Relaxed structures: P212121 BeO2H2(011) on Fd-3m Si(100)

2 cells of BeO2H2(011) on 5 of Si(100), with [100] along [01-3]; the film is strained by +3.2% and −3.1% in the plane and +0.2% along its normal. The learned potential PET-MAD placed the film on the substrate, for up to three pairs of terminations. DFT then relaxed up to 6 Å on each side of the interface, with the rest of the substrate held and the rest of the film rigid, and the same atoms of each slab alone.

The interface (32 Be, 74 H, 64 O and 85 Si atoms), relaxed in r2SCAN+rVV10:
255
Lattice="3.8403 7.6806 0 -7.6806 3.8403 0 0 0 53.76" pbc="T T F"
H -1.918 1.659 7.152
H -5.758 5.5 7.152
H -1.918 5.5 7.152
H 1.923 5.5 7.152
H -1.918 9.34 7.152
H -5.766 3.691 8.302
H -1.926 3.691 8.302
H -5.766 7.531 8.302
H -1.926 7.531 8.302
H 1.915 7.531 8.302
Si -1.92 2.223 8.526
Si -5.761 6.063 8.526
Si -1.92 6.063 8.526
Si 1.92 6.063 8.526
Si -1.92 9.904 8.526
Si -0.001 1.895 9.817
Si -3.842 5.736 9.817
Si -0.001 5.736 9.817
Si -3.842 9.576 9.817
Si -0.001 9.576 9.817
Si -3.84 3.818 11.173
Si 0 3.818 11.173
Si -3.84 7.658 11.173
Si 0 7.658 11.173
Si -3.84 11.498 11.173
Si -5.761 3.842 12.529
Si -1.921 3.842 12.529
Si 1.92 3.842 12.529
Si -1.921 7.683 12.529
Si 1.92 7.683 12.529
Si -1.92 1.92 13.884
Si -5.76 5.76 13.884
Si -1.92 5.76 13.884
Si 1.92 5.76 13.884
Si -1.92 9.601 13.884
Si -3.84 1.92 15.242
Si 0 1.92 15.242
Si -3.84 5.76 15.242
Si 0 5.76 15.242
Si -3.84 9.601 15.242
Si 0 0 16.599
Si -3.84 3.84 16.599
Si 0 3.84 16.599
Si -3.84 7.681 16.599
Si 0 7.681 16.599
Si -5.76 3.84 17.957
Si -1.92 3.84 17.957
Si 1.92 3.84 17.957
Si -1.92 7.681 17.957
Si 1.92 7.681 17.957
Si -1.92 1.92 19.315
Si -5.76 5.76 19.315
Si -1.92 5.76 19.315
Si 1.92 5.76 19.315
Si -1.92 9.601 19.315
Si -3.84 1.92 20.673
Si 0 1.92 20.673
Si -3.84 5.76 20.673
Si 0 5.76 20.673
Si -3.84 9.601 20.673
Si 0 0 22.03
Si -3.84 3.84 22.03
Si 0 3.84 22.03
Si -3.84 7.681 22.03
Si 0 7.681 22.03
Si -5.76 3.84 23.388
Si -1.92 3.84 23.388
Si 1.92 3.84 23.388
Si -1.92 7.681 23.388
Si 1.92 7.681 23.388
Si -1.92 1.92 24.746
Si -5.76 5.76 24.746
Si -1.92 5.76 24.746
Si 1.92 5.76 24.746
Si -1.92 9.601 24.746
Si -0.001 1.886 26.051
Si -3.84 2.019 26.112
Si 0.002 5.811 26.099
Si -3.834 9.497 26.121
Si -3.835 5.713 26.155
Si 0.018 3.824 27.336
Si 0.007 7.795 27.421
Si -3.809 11.462 27.367
Si -3.849 3.856 27.64
Si -3.812 7.585 27.573
Si 1.965 7.663 28.687
Si 1.836 3.672 28.779
Si -5.893 3.805 28.949
Si -1.762 3.889 28.868
Si -1.813 7.721 28.939
Si 1.617 5.695 29.892
Si -1.25 1.877 29.973
Si -0.818 5.804 29.99
Si -2.628 9.545 30.205
Si -6.395 5.724 30.301
O -2.266 1.886 31.429
O -1.076 5.786 31.706
H 1.255 8.656 31.673
H 1.503 6.609 31.801
H -0.073 2.941 31.887
H -2.94 6.621 31.927
H -4.749 2.911 31.965
H -0.977 4.82 31.992
H 0.266 0.648 32.329
H 2.116 4.528 32.392
O -0.616 3.433 32.547
O 1.131 7.207 32.519
Be -2.951 10.153 32.679
O -5.197 2.706 32.793
Be -4.993 6.374 32.821
O -3.43 6.553 32.752
O 3.772 7.566 32.827
Be -2.023 2.714 32.896
Be -0.288 6.602 32.997
O 1.9 3.869 33.071
H -2.899 4.754 33.183
H -1.039 8.627 33.259
O -3.024 3.838 33.502
O -1.2 7.733 33.614
Be 2.328 7.672 33.553
Be 0.433 3.93 33.685
O -3.359 9.081 33.736
O -5.277 5.216 33.825
Be -4.634 3.74 33.924
Be -2.813 7.592 33.895
O -1.854 1.529 33.977
O -0.022 5.426 34.083
H -4.147 9.355 34.233
H -6.064 5.412 34.358
H -0.419 2.288 34.736
H 1.495 6.136 34.746
H -2.269 1.535 34.86
O 0.344 2.876 34.902
O 2.272 6.714 34.873
H -0.399 5.416 34.989
O -4.986 3.197 35.398
H -2.658 4.099 35.436
O -3.122 7.062 35.395
H -0.78 7.976 35.407
H -3.205 6.099 35.513
H -1.234 9.914 35.526
H -6.842 3.607 35.926
H -4.917 7.464 35.924
O -2.919 4.461 36.298
O -0.999 8.302 36.298
Be 0.536 3.43 36.38
Be 2.456 7.271 36.38
O -0.312 4.838 36.629
O -5.561 7.559 36.65
O 1.608 8.678 36.629
O -3.641 11.399 36.65
Be -4.339 3.819 36.775
Be -2.419 7.66 36.775
H -1.554 1.615 36.968
H 0.366 5.455 36.968
H -5.129 5.832 37.187
H -3.209 9.672 37.187
Be -1.775 4.94 37.352
Be 0.145 8.78 37.352
O -0.007 2.367 37.47
O -5.302 4.924 37.497
O 1.914 6.207 37.47
O -3.382 8.765 37.497
Be -6.938 4.788 37.737
Be -5.018 8.629 37.737
O -4.062 2.616 37.822
O -2.141 6.457 37.822
H -0.424 2.834 38.216
H 1.496 6.674 38.216
H -2.663 3.436 38.528
H -0.743 7.277 38.528
H -4.458 2.611 38.721
O -1.888 4.012 38.706
H -2.538 6.452 38.721
O 0.032 7.852 38.706
O -7.337 4.353 39.24
H -5.021 5.265 39.232
O -5.417 8.194 39.24
H -3.101 9.105 39.232
H -5.516 7.239 39.415
H -3.596 11.079 39.415
H -1.497 0.907 39.733
H 0.423 4.747 39.733
O -5.23 5.617 40.121
O -3.31 9.457 40.121
Be -1.775 4.586 40.203
Be 0.145 8.426 40.203
O -0.191 4.874 40.473
O -2.623 5.993 40.452
O 1.729 8.715 40.473
O -0.703 9.834 40.452
Be -6.65 4.975 40.598
Be -4.73 8.815 40.598
H -3.865 2.77 40.791
H -1.945 6.611 40.791
H 0.241 3.147 41.01
H 2.161 6.987 41.01
Be -4.086 6.095 41.175
Be -2.166 9.936 41.175
O 0.068 2.24 41.32
O -2.318 3.522 41.293
O 1.988 6.08 41.32
O -0.397 7.362 41.293
Be -1.568 2.103 41.56
O -6.372 3.772 41.645
Be 0.352 5.944 41.56
O -4.452 7.612 41.645
H -2.735 3.989 42.039
H -0.815 7.83 42.039
H -6.787 3.767 42.53
H -4.88 4.578 42.467
H -4.867 7.607 42.53
H -2.96 8.418 42.467
O -4.151 5.213 42.563
O -2.23 9.053 42.563
O -1.934 1.559 43.055
H 0.492 2.401 43.093
H -0.03 4.429 43.144
O -0.014 5.399 43.055
H 2.412 6.241 43.093
H 1.89 8.269 43.144
H -3.651 1.963 43.57
H -1.731 5.803 43.57
O 0.246 2.714 43.978
Be -3.961 5.906 44.031
O 2.167 6.554 43.978
Be -2.041 9.746 44.031
O -4.302 2.465 44.096
O -2.382 6.305 44.096
O -4.893 7.239 44.269
O -2.972 11.079 44.269
Be -1.191 2.137 44.404
Be 0.729 5.977 44.404
H -6.277 4.124 44.632
H -4.357 7.964 44.632
Be -3.602 3.568 44.897
Be -1.682 7.409 44.897
O -2.072 3.366 45.044
O -0.152 7.206 45.044
Be 1.344 3.257 45.061
Be 3.264 7.098 45.061
O -4.325 4.852 45.197
O -2.405 8.693 45.197
H -1.538 4.131 45.282
H 0.383 7.971 45.282
O -1.161 0.903 45.459
O 0.759 4.744 45.459
H -5.022 5.29 45.829
H -3.102 9.131 45.829
O -6.104 6.162 46.311
O -4.184 10.002 46.311
H -1.282 1.079 46.383
H 0.638 4.919 46.383
H 0.833 1.793 46.608
H 2.753 5.633 46.608

The strained slab of P212121 BeO2H2(011) alone (32 Be, 64 H and 64 O atoms), relaxed in r2SCAN+rVV10:
160
Lattice="3.8403 7.6806 0 -7.6806 3.8403 0 0 0 28.8" pbc="T T F"
H -1.194 5.28 6.672
H 0.73 9.13 6.664
O -3.148 2.3 7.1
H -0.545 3.124 7.063
O -1.228 6.134 7.103
H 1.375 6.963 7.064
H -4.53 2.668 7.609
H -2.609 6.506 7.609
O -0.688 2.947 7.993
O 1.232 6.788 7.995
H 0.08 0.893 8.148
H 2.002 4.733 8.15
O -5.261 3.005 8.234
O -3.34 6.847 8.233
Be -2.262 2.602 8.376
O 1.787 3.836 8.436
Be -0.342 6.439 8.378
O 3.705 7.677 8.435
Be -4.787 6.608 8.571
Be -2.868 10.45 8.571
H -2.65 4.715 8.815
H -0.729 8.554 8.814
Be 0.272 3.734 9.047
Be 2.191 7.576 9.047
O -2.969 3.874 9.169
O -1.047 7.713 9.169
O -2.12 1.383 9.44
Be -4.591 3.873 9.419
O -0.201 5.22 9.442
O -5.187 5.382 9.4
Be -2.669 7.715 9.418
O -3.268 9.224 9.401
H -6.009 5.563 9.894
H -4.09 9.407 9.893
H -0.47 2.2 10.342
H 1.45 6.042 10.341
H -2.428 1.432 10.361
O 0.282 2.811 10.403
H -0.509 5.27 10.363
O 2.203 6.653 10.402
O -5.027 3.267 10.884
H -2.683 4.123 10.925
O -3.106 7.11 10.883
H -0.765 7.963 10.924
H -3.178 6.142 10.966
H -1.26 9.979 10.97
H -6.828 3.628 11.448
H -4.908 7.468 11.448
O -2.931 4.478 11.8
O -1.011 8.318 11.8
Be 0.525 3.447 11.883
Be 2.445 7.287 11.883
O -0.324 4.854 12.131
O 1.596 8.694 12.131
O -5.572 7.575 12.152
O -3.652 11.416 12.152
Be -4.351 3.836 12.277
Be -2.43 7.676 12.277
H -1.566 1.631 12.471
H 0.354 5.472 12.471
H -5.141 5.848 12.69
H -3.221 9.689 12.69
Be -1.786 4.956 12.854
Be 0.134 8.796 12.854
O -0.018 2.383 12.972
O -5.314 4.941 12.999
O 1.902 6.223 12.972
O -3.394 8.781 12.999
Be -6.949 4.805 13.239
Be -5.029 8.645 13.239
O -4.073 2.633 13.325
O -2.153 6.473 13.325
H -0.436 2.85 13.719
H 1.484 6.691 13.719
H -2.675 3.453 14.03
H -0.755 7.293 14.03
H -4.469 2.628 14.223
O -1.9 4.028 14.209
H -2.549 6.468 14.223
O 0.02 7.869 14.209
O -7.349 4.37 14.743
H -5.032 5.281 14.734
O -5.429 8.21 14.743
H -3.112 9.121 14.734
H -5.527 7.255 14.918
H -3.607 11.095 14.918
H -1.509 0.923 15.236
H 0.411 4.763 15.236
O -5.242 5.633 15.623
O -3.322 9.474 15.623
Be -1.786 4.602 15.705
Be 0.134 8.443 15.705
O -0.203 4.891 15.975
O -2.635 6.01 15.954
O 1.717 8.731 15.975
O -0.715 9.85 15.954
Be -6.662 4.991 16.1
Be -4.741 8.832 16.1
H -3.877 2.787 16.293
H -1.956 6.627 16.293
H 0.229 3.163 16.512
H 2.149 7.004 16.512
Be -4.097 6.112 16.677
Be -2.177 9.952 16.677
O 0.056 2.256 16.822
O -2.329 3.538 16.795
O 1.976 6.096 16.822
O -0.409 7.379 16.795
Be -1.58 2.12 17.062
O -6.384 3.788 17.148
Be 0.34 5.96 17.062
O -4.464 7.629 17.148
H -2.747 4.006 17.542
H -0.827 7.846 17.542
H -6.799 3.783 18.033
H -4.891 4.594 17.969
H -4.879 7.624 18.033
H -2.971 8.435 17.969
O -4.162 5.229 18.065
O -2.242 9.069 18.065
O -1.946 1.576 18.558
H 0.48 2.417 18.595
H -0.042 4.445 18.646
O -0.026 5.416 18.558
H 2.4 6.257 18.595
H 1.879 8.286 18.646
H -3.663 1.979 19.073
H -1.743 5.819 19.073
O 0.235 2.731 19.481
Be -3.973 5.923 19.533
O 2.155 6.571 19.481
Be -2.053 9.763 19.533
O -4.314 2.481 19.598
O -2.394 6.322 19.598
O -6.824 3.415 19.772
O -4.904 7.255 19.772
Be -1.203 2.153 19.907
Be 0.718 5.993 19.907
H -6.289 4.14 20.134
H -4.369 7.98 20.134
Be -3.614 3.585 20.399
Be -1.693 7.425 20.399
O -2.084 3.382 20.546
O -0.164 7.223 20.546
Be 1.332 3.274 20.563
Be 3.252 7.114 20.563
O -4.337 4.869 20.7
O -2.417 8.709 20.7
H -1.549 4.147 20.784
H 0.371 7.988 20.784
O -1.173 0.92 20.961
O 0.747 4.76 20.961
H -5.034 5.307 21.331
H -3.114 9.147 21.331
O -6.116 6.178 21.813
O -4.196 10.019 21.813
H -1.293 1.095 21.886
H 0.627 4.936 21.886
H 0.821 1.809 22.11
H 2.741 5.649 22.11
